Relaxed structures: P-3m1 NiTe2(0001) on Pm-3m HoMg(100)

12 cells of NiTe2(0001) on 11 of HoMg(100), with [11-20] along [013]; the film is strained by +3.5% and −2.2% in the plane and −0.6% along its normal. The learned potential PET-MAD placed the film on the substrate, for up to three pairs of terminations. DFT then relaxed up to 6 Å on each side of the interface, with the rest of the substrate held and the rest of the film rigid, and the same atoms of each slab alone.

The interface (44 Ho, 44 Mg, 36 Ni and 72 Te atoms), relaxed in r2SCAN+rVV10:
196
Lattice="3.7637 11.291 0 -11.291 7.5273 0 0 0 43.2" pbc="T T F"
Ho -0.003 0.002 7.047
Ho -3.767 3.766 7.047
Ho -0.003 3.766 7.047
Ho -7.53 7.53 7.047
Ho -3.767 7.53 7.047
Ho -0.003 7.53 7.047
Ho -7.53 11.293 7.047
Ho -3.767 11.293 7.047
Ho -0.003 11.293 7.047
Ho -7.53 15.057 7.047
Ho -3.767 15.057 7.047
Mg -1.883 1.885 8.902
Mg -5.646 5.649 8.902
Mg -1.883 5.649 8.902
Mg 1.881 5.649 8.902
Mg -9.41 9.412 8.902
Mg -5.646 9.412 8.902
Mg -1.883 9.413 8.902
Mg 1.881 9.412 8.902
Mg -5.646 13.176 8.902
Mg -1.883 13.176 8.902
Mg -5.646 16.94 8.902
Ho -3.769 3.766 10.819
Ho -0.005 3.766 10.819
Ho -7.533 7.529 10.819
Ho -3.769 7.529 10.819
Ho -0.005 7.529 10.819
Ho -7.533 11.293 10.819
Ho -3.769 11.293 10.819
Ho -0.005 11.293 10.819
Ho 3.758 11.293 10.819
Ho -7.533 15.057 10.819
Ho -3.769 15.057 10.819
Mg -1.882 1.882 12.738
Mg -5.646 5.646 12.738
Mg -1.882 5.646 12.738
Mg 1.882 5.646 12.738
Mg -9.409 9.409 12.738
Mg -5.645 9.409 12.738
Mg -1.882 9.409 12.738
Mg 1.882 9.409 12.738
Mg -5.645 13.173 12.738
Mg -1.882 13.173 12.738
Mg -5.645 16.936 12.738
Ho 0 0 14.62
Ho -3.764 3.764 14.62
Ho 0 3.764 14.62
Ho -7.527 7.527 14.62
Ho -3.764 7.527 14.62
Ho 0 7.527 14.62
Ho -7.527 11.291 14.62
Ho -3.764 11.291 14.62
Ho 0 11.291 14.62
Ho -7.527 15.055 14.62
Ho -3.764 15.055 14.62
Mg -1.842 1.927 16.398
Mg 1.898 9.398 16.4
Mg -5.615 5.632 16.478
Mg -1.909 5.623 16.486
Mg 1.864 5.61 16.491
Mg -5.574 9.382 16.54
Mg -1.973 9.35 16.487
Mg -9.471 9.475 16.451
Mg -1.919 13.233 16.491
Mg -5.633 16.905 16.466
Mg -5.588 13.22 16.604
Ho -0.068 7.54 18.189
Ho -7.582 7.57 18.222
Ho 0.064 11.3 18.177
Ho -0.06 0.05 18.251
Ho -7.582 11.281 18.331
Ho -3.698 11.253 18.314
Ho -7.551 15.139 18.269
Ho -3.658 3.692 18.351
Ho -0.097 3.76 18.505
Ho -3.632 15.186 18.525
Ho -3.815 7.213 18.704
Mg -1.57 9.343 20.337
Mg 1.612 9.462 20.34
Mg 1.81 5.776 20.381
Mg -5.797 9.394 20.38
Mg -5.654 13.167 20.441
Mg -5.589 17.17 20.382
Mg -1.672 13.145 20.496
Mg -9.47 9.267 20.617
Mg 1.599 12.595 20.814
Mg -1.307 6.124 20.9
Te -3.95 5.161 21.004
Te -7.49 15.285 21.226
Mg -6.461 6.395 21.323
Te -3.659 11.19 21.251
Te -7.648 11.321 21.44
Te -0.416 3.367 21.592
Te -3.724 14.946 21.644
Te -9.019 7.402 22.799
Te 0.907 6.564 22.99
Te -5.187 8.406 23.032
Te 2.256 10.378 23.018
Te -0.397 13.066 23.053
Te -1.467 9.307 23.208
Ni -0.601 4.921 24.104
Ni -4.348 14.473 24.134
Ni -6.915 6.982 24.251
Ni -8.331 13.44 24.313
Ni -6.909 17.357 24.293
Ni -4.455 3.896 24.355
Ni -3.147 7.867 24.433
Ni 0.675 8.71 24.389
Ni 1.685 12.403 24.374
Ni -9.341 9.351 24.452
Ni -5.645 10.447 24.453
Ni -1.79 11.488 24.486
Te -6.037 12.841 25.029
Te -9.76 11.633 25.243
Te -2.207 3.449 25.32
Te -4.752 16.589 25.348
Te -4.806 6.127 25.373
Te -2.431 13.732 25.456
Te -8.363 15.635 25.464
Te 0.075 0.687 25.574
Te -1.142 6.949 25.557
Te -7.274 9.084 25.72
Te -3.53 10.153 25.667
Te 0.256 10.781 25.836
Te -0.088 2.771 28.224
Te -6.361 4.653 28.224
Te -2.597 5.594 28.224
Te 1.167 6.535 28.224
Te -8.87 7.476 28.224
Te -5.106 8.417 28.224
Te -1.342 9.358 28.224
Te 2.421 10.299 28.224
Te -7.615 11.239 28.224
Te -3.852 12.18 28.224
Te -0.088 13.121 28.224
Te -6.361 15.003 28.224
Ni -1.736 1.211 29.518
Ni -4.245 4.034 29.518
Ni -0.482 4.975 29.518
Ni -6.754 6.857 29.518
Ni -2.991 7.798 29.518
Ni 0.773 8.738 29.518
Ni -9.264 9.679 29.518
Ni -5.5 10.62 29.518
Ni -1.736 11.561 29.518
Ni -8.009 13.443 29.518
Ni -4.245 14.384 29.518
Ni -6.754 17.207 29.518
Te -2.128 3.414 30.81
Te -4.637 6.236 30.81
Te -0.874 7.177 30.81
Te -10.91 8.118 30.81
Te -7.146 9.059 30.81
Te -3.383 10 30.81
Te 0.381 10.941 30.81
Te -9.655 11.882 30.81
Te -5.892 12.823 30.81
Te -2.128 13.764 30.81
Te -8.401 15.646 30.81
Te -4.637 16.586 30.81
Te 0.055 2.802 33.523
Te -6.218 4.684 33.523
Te -2.454 5.625 33.523
Te 1.309 6.566 33.523
Te -8.727 7.507 33.523
Te -4.963 8.447 33.523
Te -1.2 9.388 33.523
Te 2.564 10.329 33.523
Te -7.472 11.27 33.523
Te -3.709 12.211 33.523
Te 0.055 13.152 33.523
Te -6.218 15.034 33.523
Ni -1.578 1.244 34.793
Ni -4.088 4.067 34.793
Ni -0.324 5.008 34.793
Ni -6.597 6.889 34.793
Ni -2.833 7.83 34.793
Ni 0.931 8.771 34.793
Ni -9.106 9.712 34.793
Ni -5.342 10.653 34.793
Ni -1.578 11.594 34.793
Ni -7.851 13.476 34.793
Ni -4.087 14.417 34.793
Ni -6.597 17.239 34.793
Te -1.957 3.454 36.104
Te -4.466 6.277 36.104
Te -0.703 7.218 36.104
Te -10.739 8.159 36.104
Te -6.976 9.1 36.104
Te -3.212 10.041 36.104
Te 0.552 10.981 36.104
Te -9.485 11.922 36.104
Te -5.721 12.863 36.104
Te -1.957 13.804 36.104
Te -8.23 15.686 36.104
Te -4.466 16.627 36.104

The strained slab of P-3m1 NiTe2(0001) alone (36 Ni and 72 Te atoms), relaxed in r2SCAN+rVV10:
108
Lattice="3.7637 11.291 0 -11.291 7.5273 0 0 0 26.88" pbc="T T F"
Te -5.294 8.37 6.85
Te -4.042 12.133 6.849
Te -6.551 14.956 6.849
Te -0.277 2.724 6.851
Te -6.551 4.606 6.85
Te -2.784 5.547 6.853
Te 0.978 6.487 6.851
Te -9.06 7.429 6.851
Te -1.532 9.31 6.851
Te 2.232 10.251 6.851
Te -7.805 11.19 6.85
Te -0.278 13.074 6.851
Ni -4.422 3.989 8.167
Ni -0.658 4.929 8.166
Ni -6.931 6.81 8.165
Ni -3.168 7.752 8.166
Ni 0.597 8.692 8.166
Ni -9.44 9.632 8.166
Ni -5.676 10.573 8.167
Ni -1.914 11.515 8.166
Ni 1.85 12.455 8.166
Ni -8.185 13.396 8.166
Ni -4.422 14.338 8.165
Ni -6.931 17.16 8.166
Te -2.295 3.372 9.438
Te -4.806 6.195 9.437
Te -1.04 7.136 9.438
Te -11.078 8.076 9.436
Te -7.314 9.016 9.437
Te -3.553 9.958 9.436
Te 0.213 10.899 9.437
Te -9.823 11.839 9.437
Te -6.061 12.782 9.435
Te -2.296 13.722 9.436
Te -8.568 15.603 9.437
Te -4.805 16.545 9.437
Te -0.112 2.788 12.15
Te -6.385 4.67 12.15
Te -2.621 5.611 12.15
Te 1.142 6.552 12.15
Te -8.894 7.493 12.15
Te -5.13 8.434 12.15
Te -1.367 9.374 12.15
Te 2.397 10.315 12.15
Te -7.64 11.256 12.15
Te -3.876 12.197 12.15
Te -0.112 13.138 12.15
Te -6.385 15.02 12.15
Ni -1.76 1.228 13.444
Ni -4.27 4.051 13.444
Ni -0.506 4.992 13.444
Ni -6.779 6.873 13.444
Ni -3.015 7.814 13.444
Ni 0.749 8.755 13.444
Ni -9.288 9.696 13.444
Ni -5.524 10.637 13.444
Ni -1.76 11.578 13.444
Ni -8.033 13.46 13.444
Ni -4.27 14.401 13.444
Ni -6.779 17.224 13.444
Te -2.152 3.43 14.736
Te -4.662 6.253 14.736
Te -0.898 7.194 14.736
Te -10.934 8.135 14.736
Te -7.171 9.076 14.736
Te -3.407 10.017 14.736
Te 0.357 10.958 14.736
Te -9.68 11.899 14.736
Te -5.916 12.839 14.736
Te -2.152 13.78 14.736
Te -8.425 15.662 14.736
Te -4.662 16.603 14.736
Te 0.031 2.819 17.449
Te -6.242 4.7 17.449
Te -2.479 5.642 17.449
Te 1.285 6.582 17.449
Te -8.751 7.523 17.449
Te -4.988 8.464 17.449
Te -1.224 9.405 17.449
Te 2.54 10.346 17.449
Te -7.497 11.287 17.449
Te -3.733 12.228 17.449
Te 0.031 13.169 17.449
Te -6.242 15.051 17.449
Ni -1.603 1.261 18.719
Ni -4.112 4.083 18.719
Ni -0.348 5.024 18.719
Ni -6.621 6.906 18.719
Ni -2.857 7.847 18.719
Ni 0.906 8.788 18.719
Ni -9.13 9.729 18.719
Ni -5.366 10.67 18.719
Ni -1.603 11.611 18.719
Ni -7.875 13.493 18.719
Ni -4.112 14.434 18.719
Ni -6.621 17.256 18.719
Te -1.981 3.471 20.031
Te -4.491 6.294 20.031
Te -0.727 7.235 20.031
Te -10.763 8.175 20.031
Te -7 9.116 20.031
Te -3.236 10.057 20.031
Te 0.528 10.998 20.031
Te -9.509 11.939 20.031
Te -5.745 12.88 20.031
Te -1.981 13.821 20.031
Te -8.254 15.703 20.031
Te -4.491 16.644 20.031
